Relaxed surfaces of TlPbZrTaO6 (Aem2)

Miller indices refer to the conventional cell with roughly a = 8.2 Å, b = 8.2 Å, c = 8.3 Å. A slab's termination, or an adsorbate's site, needn't be the most stable one. Unless it was free, the lattice is the bulk crystal's, which may come from another functional.

A (100) slab (48 O, 8 Pb, 8 Ta, 8 Tl and 8 Zr atoms), relaxed in r2SCAN with the first 32 atoms held:
80
Lattice="8.1875 0 0 0 8.2924 0 0 0 31.4093" pbc="T T F"
O 0.057 1.916 13.613
O 4.037 1.916 13.613
O 2.047 3.978 13.643
O 4.15 6.062 13.613
O 8.131 6.062 13.613
O 6.141 8.124 13.643
O 6.141 4.098 13.653
O 2.047 8.244 13.653
Ta 2.047 2.073 13.752
Zr 6.141 2.102 13.772
Zr 2.047 6.248 13.772
Ta 6.141 6.219 13.752
O 2.047 1.963 15.705
O 6.141 6.109 15.705
Tl 0 4.143 15.799
Tl 4.094 4.143 15.799
Tl 0 8.289 15.799
Tl 4.094 8.289 15.799
O 6.141 1.963 15.894
O 2.047 6.109 15.894
Zr 2.047 2.102 17.827
Ta 6.141 2.073 17.847
Ta 2.047 6.219 17.847
Zr 6.141 6.248 17.827
O 2.047 4.098 17.945
O 6.141 8.244 17.945
O 4.15 1.916 17.986
O 8.131 1.916 17.986
O 6.141 3.978 17.956
O 0.057 6.062 17.986
O 4.037 6.062 17.986
O 2.047 8.124 17.956
Tl 0.222 4.101 7.27
Tl 3.872 4.101 7.27
Tl 0.008 0.306 7.406
Tl 4.086 0.306 7.406
O 2.047 2.282 7.578
O 6.141 1.917 7.681
O 2.047 5.843 7.694
Ta 6.141 2.101 9.518
Ta 2.047 6.209 9.498
O 2.047 8.128 9.525
O 6.141 8.169 9.518
Zr 2.047 2.076 9.557
O 6.141 4.009 9.599
O 4.153 1.88 9.712
O 8.128 1.88 9.712
O 0.043 6.019 9.673
O 4.05 6.019 9.673
Zr 6.141 6.203 9.79
O 2.047 4.083 9.869
Pb 0.175 4.37 11.645
Pb 3.919 4.37 11.645
Pb 4.119 0.297 11.696
Pb 8.163 0.297 11.696
O 2.047 1.845 11.734
O 6.141 1.769 11.65
O 2.047 5.997 11.667
O 6.141 6.084 11.715
Pb 4.263 4.392 19.89
Pb 8.018 4.392 19.89
O 6.141 5.94 19.873
O 2.047 6.014 19.926
O 2.047 2.037 19.982
O 6.141 2.01 19.952
Pb 4.226 8.223 20.223
Pb 8.055 8.223 20.223
O 6.141 8.146 21.74
Ta 2.047 2.064 21.793
O 4.139 6.141 21.82
O 8.142 6.141 21.82
Zr 6.141 2.092 21.894
Zr 2.047 6.148 21.87
O 2.047 8.227 21.898
O 0.071 1.876 22.025
O 4.023 1.876 22.025
O 6.141 4.097 21.975
O 2.047 3.951 22.108
Ta 6.141 6.133 22.273
O 6.141 6.233 23.997

A (100) slab (24 O, 4 Pb, 4 Ta, 4 Tl and 4 Zr atoms), relaxed in r2SCAN:
40
Lattice="5.8267 0 0 -0.0741 5.8262 0 0 0 31.4093" pbc="T T F"
Tl 2.972 3.269 7.314
O 2.92 5.709 7.54
Ta 2.9 0.043 9.322
O 1.559 1.409 9.505
O 4.302 4.199 9.494
O 4.44 1.277 9.64
O 1.538 4.278 9.563
Zr -0.008 2.875 9.696
Pb 2.835 3.181 11.47
Pb 5.541 0.081 11.575
O 0.049 2.815 11.623
O 3.038 5.58 11.553
O 1.439 1.408 13.539
O 4.502 1.361 13.488
O 1.452 4.202 13.529
Zr 2.864 0.016 13.612
O 4.433 4.222 13.551
Ta -0.02 2.891 13.719
O 0.023 2.815 15.639
Tl 2.876 2.895 15.699
Tl 5.752 5.808 15.711
O 2.899 5.728 15.77
Ta 2.856 5.804 17.69
Zr 5.741 2.929 17.798
O 1.557 1.309 17.858
O 4.402 1.289 17.88
O 1.552 4.274 17.922
O 4.316 4.321 17.871
Pb 2.59 2.994 19.835
O 2.925 5.729 19.786
Pb 5.785 0.268 19.939
O 0.162 2.667 19.857
Zr 2.868 5.788 21.713
O 4.488 1.365 21.846
O 1.489 4.19 21.769
O 1.425 1.286 21.915
O 4.435 4.322 21.905
Ta 5.776 2.956 22.087
O 0.044 2.796 23.87
Tl 0.096 0.356 24.096

A (100) slab (24 O, 4 Pb, 4 Ta, 4 Tl and 4 Zr atoms), relaxed in r2SCAN with the first 20 atoms held:
40
Lattice="5.8267 0 0 -0.0741 5.8262 0 0 0 29.513" pbc="T T F"
O 0.041 2.836 11.527
Tl 2.879 2.911 11.622
Tl -0.072 5.824 11.622
O 2.918 5.749 11.717
Zr 5.769 2.933 13.65
Ta 2.914 0 13.669
O 1.558 1.338 13.779
O 4.424 1.306 13.808
O 1.553 4.299 13.808
O 4.349 4.336 13.768
Pb 5.653 0.172 15.724
O 0.117 2.761 15.744
Pb 2.702 3.085 15.724
O 2.993 5.674 15.705
O 4.503 1.386 17.641
O 1.473 4.219 17.641
O 1.473 1.423 17.681
O 4.434 4.251 17.67
Zr 2.893 0.02 17.799
Ta -0.037 2.913 17.779
Pb 5.438 0.341 7.548
Pb 2.53 3.298 7.548
O 3.064 5.605 7.544
O 0.123 2.755 7.577
O 4.513 1.367 9.412
O 1.493 4.209 9.412
O 1.46 1.435 9.474
Ta 5.762 2.941 9.538
O 4.421 4.265 9.491
Zr 2.857 0.055 9.581
O 0.029 2.848 19.78
O 2.918 5.748 19.921
Tl 2.901 2.874 19.992
Tl -0.035 5.802 19.992
Zr -0.023 2.899 21.793
Ta 2.881 5.785 21.781
O 1.6 1.297 22.006
O 4.407 1.304 22.033
O 1.555 4.316 22.033
O 4.369 4.316 22.006

A (001) slab (36 O, 6 Pb, 6 Ta, 6 Tl and 6 Zr atoms), relaxed in r2SCAN with the first 20 atoms held:
60
Lattice="8.1875 0 0 0 8.2047 0 0 0 25.827" pbc="T T F"
Pb 0 4.102 11.646
Pb 4.094 4.102 11.646
Tl 0 0 11.894
Tl 4.094 0 11.894
O 2.047 2.146 11.939
O 6.141 6.058 11.939
O 6.141 2.157 12.059
O 2.047 6.048 12.059
Zr 2.047 2.028 13.935
Zr 6.141 6.177 13.935
Ta 6.141 2.047 13.965
Ta 2.047 6.157 13.965
O 6.141 0.095 14.074
O 4.15 2.186 14.121
O 8.131 2.186 14.121
O 0.057 6.018 14.121
O 4.037 6.018 14.121
O 2.047 8.11 14.074
O 2.047 4.122 14.181
O 6.141 4.083 14.181
Tl 7.649 0.079 7.409
Tl 3.549 8.126 7.407
O 6.341 2.211 7.874
O 2.068 2.313 7.947
Pb 7.677 4.049 7.87
Pb 3.582 4.154 7.873
O 6.17 5.895 7.946
O 2.244 5.992 7.874
O 2.125 0.097 9.723
O 6.212 8.109 9.724
Ta 1.999 2.032 9.815
Zr 6.072 1.984 9.843
Zr 1.98 6.221 9.843
Ta 6.096 6.174 9.814
O 4.054 2.21 9.907
O 4.174 5.989 9.947
O 8.149 6.014 9.917
O 0.077 2.196 9.956
O 2.171 4.098 9.967
O 6.291 4.107 9.963
Pb 0 4.103 15.829
Tl 0 0 16.122
O 6.205 2.097 16.098
O 1.984 6.108 16.098
Tl 4.094 0 16.177
O 1.963 2.065 16.155
O 6.225 6.139 16.155
Pb 4.093 4.103 16.481
Ta 2.002 2.036 17.997
Zr 6.183 2.023 18.042
Zr 2.004 6.182 18.042
Ta 6.185 6.169 17.997
O 4.027 2.131 18.152
O 2.092 4.048 18.16
O 6.096 4.157 18.16
O 4.161 6.074 18.152
O 2.069 0.096 18.306
O 0.08 2.095 18.336
O 8.109 6.11 18.336
O 6.12 8.108 18.306

A (010) slab (36 O, 6 Pb, 6 Ta, 6 Tl and 6 Zr atoms), relaxed in r2SCAN with the first 20 atoms held:
60
Lattice="8.2047 0 0 0 8.2924 0 0 0 25.2909" pbc="T T F"
O 6.058 0.048 11.594
O 2.157 0.169 11.594
Zr 6.177 2.044 11.594
Ta 2.047 2.074 11.594
O 0.095 2.183 11.594
O 4.083 2.29 11.594
O 2.146 4.195 11.594
O 6.048 4.315 11.594
Zr 2.028 6.191 11.594
Ta 6.157 6.22 11.594
O 8.11 6.329 11.594
O 4.122 6.436 11.594
Tl 0 0.003 13.641
O 2.186 2.231 13.584
Pb 4.102 3.902 13.641
Tl 0 4.15 13.641
O 6.018 6.377 13.584
Pb 4.102 8.048 13.641
O 6.018 2.231 13.697
O 2.186 6.377 13.697
O 4.159 2.239 7.304
O 4.045 6.386 7.304
O 2.083 0.07 7.392
O 6.109 0.222 7.407
O 8.104 2.21 7.379
O 6.121 4.216 7.392
O 2.096 4.368 7.407
O 0.101 6.356 7.379
Zr 2.07 2.086 7.548
Zr 6.135 6.232 7.548
Ta 6.121 2.129 7.593
Ta 2.084 6.275 7.593
Tl 8.202 0.04 9.406
O 5.994 2.206 9.449
Tl 0.003 4.186 9.406
O 2.21 6.352 9.449
O 2.231 2.218 9.518
O 5.974 6.364 9.518
Pb 4.055 4.018 9.683
Pb 4.149 8.164 9.683
O 6.054 0.177 15.617
O 4.117 2.379 15.62
O 2.15 4.323 15.617
O 4.088 6.525 15.62
O 2.135 0.047 15.69
O 6.07 4.194 15.69
Zr 2.007 2.037 15.784
Ta 6.169 2.069 15.791
O 8.118 2.233 15.792
Ta 2.035 6.215 15.791
Zr 6.198 6.183 15.784
O 0.087 6.379 15.792
O 5.897 2.173 17.646
O 2.308 6.319 17.646
O 2.227 2.375 17.721
Pb 4.072 3.731 17.657
O 5.978 6.522 17.721
Pb 4.133 7.877 17.657
Tl 0.091 3.763 18.084
Tl 8.113 7.909 18.084
